Relaxed structures from a DFT study of these cases:
- tricarbonyl(trimethylenemethane)ruthenium adsorbed on a full inhibitor layer of acetic acid (bound by AcOH + OH* → C2H3O2* + H2O; 4.5 per nm²) on hydroxylated monoclinic ZrO2(-111), with 4.5 bridging OH per nm²
- the reaction [C2H3O2]* + Ru(tmm)(CO)3 → [C2H3O2]Ru(tmm)(CO)2* + CO (Ru(tmm)(CO)3 = tricarbonyl(trimethylenemethane)ruthenium) at a full inhibitor layer of acetic acid (bound by AcOH + OH* → C2H3O2* + H2O; 4.5 per nm²) on hydroxylated monoclinic ZrO2(-111), with 4.5 bridging OH per nm²
- the reaction Ru(tmm)(CO)3 → Ru(tmm)(CO)2* + CO (Ru(tmm)(CO)3 = tricarbonyl(trimethylenemethane)ruthenium) at a full inhibitor layer of acetic acid (bound by AcOH + OH* → C2H3O2* + H2O; 4.5 per nm²) on hydroxylated monoclinic ZrO2(-111), with 4.5 bridging OH per nm²
- tricarbonyl(trimethylenemethane)ruthenium adsorbed on a full inhibitor layer of acetic acid (bound by AcOH + OH* → C2H3O2* + H2O; 4.5 per nm²), less one molecule per cell, on hydroxylated monoclinic ZrO2(-111), with 4.5 bridging OH per nm²
- the reaction O-H* + Ru(tmm)(CO)3 → O-Ru(CO)3(tmm·H)* (Ru(tmm)(CO)3 = tricarbonyl(trimethylenemethane)ruthenium) at a full inhibitor layer of acetic acid (bound by AcOH + OH* → C2H3O2* + H2O; 4.5 per nm²), less one molecule per cell, on hydroxylated monoclinic ZrO2(-111), with 4.5 bridging OH per nm²
- the reaction [C2H3O2]* + Ru(tmm)(CO)3 → [C2H3O2]Ru(tmm)(CO)2* + CO (Ru(tmm)(CO)3 = tricarbonyl(trimethylenemethane)ruthenium) at a full inhibitor layer of acetic acid (bound by AcOH + OH* → C2H3O2* + H2O; 4.5 per nm²), less one molecule per cell, on hydroxylated monoclinic ZrO2(-111), with 4.5 bridging OH per nm²
- the reaction Ru(tmm)(CO)3 → Ru(tmm)(CO)2* + CO (Ru(tmm)(CO)3 = tricarbonyl(trimethylenemethane)ruthenium) at a full inhibitor layer of acetic acid (bound by AcOH + OH* → C2H3O2* + H2O; 4.5 per nm²), less one molecule per cell, on hydroxylated monoclinic ZrO2(-111), with 4.5 bridging OH per nm²

They can include metastable forms and reference structures, such as a clean host or a free molecule. Learned potentials proposed many of the starting structures, and made any amorphous part.

A slab (C16H28O85RuZr36), relaxed in r2SCAN+rVV10 with the first 45 atoms held:
166
Lattice="11.9703 0 0 -4.9808 11.1149 0 0 0 30" pbc="T T F"
H 0.136 2.003 6.001
H 6.455 5.707 6.001
H 0.808 9.414 6
H 7.439 2.711 6.131
H 1.79 6.416 6.131
H -3.862 10.115 6.135
O -0.314 2.757 6.399
O 6.005 6.461 6.4
O 0.357 10.167 6.4
O 7.946 3.331 6.665
O 2.297 7.037 6.664
O -3.355 10.739 6.665
O 10.665 0.424 7.316
O 5.014 4.129 7.315
O -0.636 7.834 7.316
O 4.149 0.677 7.63
O 8.146 0.699 7.563
Zr 9.684 2.355 7.648
O -1.501 4.382 7.631
O 2.496 4.404 7.561
Zr 4.033 6.059 7.648
O -3.155 8.109 7.562
O 4.819 8.087 7.63
Zr -1.617 9.764 7.648
Zr 3.741 2.632 8.046
Zr -1.91 6.337 8.046
Zr 4.411 10.042 8.046
Zr 6.226 0.108 8.101
Zr 0.575 3.813 8.1
Zr 6.894 7.518 8.101
O 1.751 2.014 8.175
O 8.07 5.719 8.178
O 2.42 9.424 8.178
Zr 0.501 0.4 8.405
Zr 6.821 4.106 8.405
Zr 1.17 7.811 8.405
O 5.89 2.14 8.743
O 0.24 5.845 8.743
O 6.559 9.55 8.743
O -0.659 2.231 9.026
O 5.661 5.936 9.027
O 0.01 9.641 9.027
O 8.57 3.07 9.241
O 2.919 6.775 9.241
O -2.731 10.48 9.241
O 3.797 2.989 9.996
O -1.846 6.717 9.981
O 4.46 10.428 9.985
O 6.679 0.191 10.324
O 1.033 3.891 10.32
O 7.341 7.598 10.308
O 0.245 0.327 10.536
O 6.566 4.014 10.543
O 0.914 7.718 10.545
Zr 5.55 2.034 10.867
Zr -0.086 5.738 10.859
Zr 6.201 9.457 10.874
O 4.252 0.461 11.067
O -1.4 4.175 11.057
O 4.913 7.875 11.063
Zr -0.272 2.336 11.166
Zr 6.056 6.036 11.15
Zr 0.404 9.742 11.153
Zr -2.684 10.949 11.25
Zr 8.62 3.553 11.254
Zr 2.97 7.228 11.263
O 9.741 1.752 11.411
O 4.091 5.426 11.382
O -1.55 9.14 11.412
Zr 8.452 0.161 11.598
Zr 2.794 3.867 11.591
Zr -2.878 7.574 11.554
O 1.799 1.851 11.885
O 8.133 5.572 11.861
O 2.476 9.26 11.867
O 7.305 1.993 12.11
O 1.645 5.68 12.122
O -3.996 9.416 12.059
O -1.113 6.631 12.436
O 5.214 10.384 12.444
O 4.566 2.926 12.484
O -0.203 2.802 13.201
O 6.109 6.432 13.152
O 0.458 10.181 13.193
O 3.296 7.31 13.44
O 8.919 3.658 13.47
O -2.349 11.023 13.453
O 8.065 0.021 13.701
O 2.45 3.737 13.665
O -3.185 7.5 13.651
Zr 1.531 1.762 13.99
Zr 7.811 5.476 14.014
Zr 2.244 9.1 13.972
O 0.881 7.588 14.239
O 0.263 0.209 14.303
Zr 7.694 2.026 14.307
Zr -3.643 9.456 14.311
O 6.571 3.857 14.394
Zr 2.062 5.718 14.401
Zr -1.11 7.047 14.377
O 6.386 8.84 14.396
Zr 4.544 3.303 14.47
Zr 5.227 10.721 14.485
O 5.757 1.43 14.704
Zr -1.35 3.639 14.712
O 0.067 5.225 14.722
Zr 5.039 7.302 14.725
Zr -0.638 10.984 14.692
O 9.751 1.616 14.788
O 4.134 5.295 14.816
O -1.59 9.068 15.024
O 3.271 1.693 15.131
O -2.364 5.514 15.058
O 3.959 9.142 15.084
O 6.811 6.398 15.667
O 1.176 9.924 15.729
O 0.527 2.76 15.808
O 2.433 6.927 16.243
O 2.078 4.277 16.337
O -3.999 9.602 16.434
O 7.852 2.322 16.509
H 6.61 5.885 16.455
C 1.111 3.568 16.644
O 5.907 10.475 16.608
O 9.787 3.421 16.73
O 4.545 7.105 16.91
C 1.031 10.373 16.908
O 4.931 3.496 17
C 3.325 6.904 17.145
C 6.907 9.875 17.078
O -0.06 10.963 17.142
C 8.834 2.736 17.19
H 2.967 9.694 17.455
C 4.667 2.621 17.719
C 2.12 10.212 17.903
C 0.544 3.684 18.028
O 1.322 0.888 18.077
H 0.031 4.649 18.083
H 7.403 0.092 18.232
C 2.458 0.97 18.237
H -0.161 2.892 18.249
H 6.352 8.401 18.46
C 6.831 9.384 18.494
C 8.886 2.375 18.645
C 2.912 6.611 18.556
H 9.474 1.455 18.728
H 1.363 3.696 18.747
H 3.072 5.541 18.714
H 1.855 6.822 18.707
Ru 4.232 1.169 18.806
H 1.746 9.675 18.776
H -4.145 9.275 18.921
H 7.888 2.191 19.032
H 6.213 10.046 19.097
H 9.393 3.15 19.218
H 3.532 7.158 19.264
H 6.584 0.421 20.365
C 5.876 1.241 20.38
H 6.294 2.227 20.547
H -0.347 9.977 20.462
C -0.997 10.844 20.522
C 3.66 2.112 20.66
C 4.552 0.995 20.844
H 4.054 3.11 20.804
H -2.027 10.647 20.792
H 2.615 1.985 20.921
